Relaxed crystal structures

Cs2V5O13 (I4mm), relaxed in r2SCAN+U+rVV10:
{"group": "I4mm", "cell": {"a": 7.75, "c": 11.341}, "sites": [["Cs", "4b", 0, 0.5, 0], ["V", "2a", 0, 0, 0.0972], ["V", "8c", 0.2245, 0.2245, 0.7524], ["O", "2a", 0, 0, 0.9562], ["O", "8c", 0.1705, 0.1705, 0.1424], ["O", "8c", 0.2082, 0.2082, 0.3778], ["O", "8d", 0.2704, 0, 0.7365]]}

Rb2V3O8 (P4bm), relaxed in r2SCAN+U+rVV10:
{"group": "P4bm", "cell": {"a": 8.885, "c": 5.459}, "sites": [["Rb", "4c", 0.1698, 0.6698, 0], ["V", "2a", 0, 0, 0.4734], ["V", "4c", 0.3665, 0.8665, 0.4773], ["O", "2a", 0, 0, 0.7669], ["O", "2b", 0.5, 0, 0.358], ["O", "4c", 0.3714, 0.8714, 0.7759], ["O", "8d", 0.085, 0.1925, 0.3681]]}

HoVO3 (Pnma), relaxed in r2SCAN+U+rVV10:
{"group": "Pnma", "cell": {"a": 5.588, "b": 7.493, "c": 5.245}, "sites": [["Ho", "4c", 0.0733, 0.25, 0.4757], ["V", "4a", 0, 0, 0], ["O", "4c", 0.4604, 0.25, 0.6176], ["O", "8d", 0.2004, 0.559, 0.6837]]}

SmVO3 (Pnma), relaxed in r2SCAN+U+rVV10:
{"group": "Pnma", "cell": {"a": 5.628, "b": 7.613, "c": 5.382}, "sites": [["Sm", "4c", 0.0629, 0.25, 0.481], ["V", "4a", 0, 0, 0], ["O", "4c", 0.4724, 0.25, 0.5983], ["O", "8d", 0.2075, 0.5508, 0.6929]]}
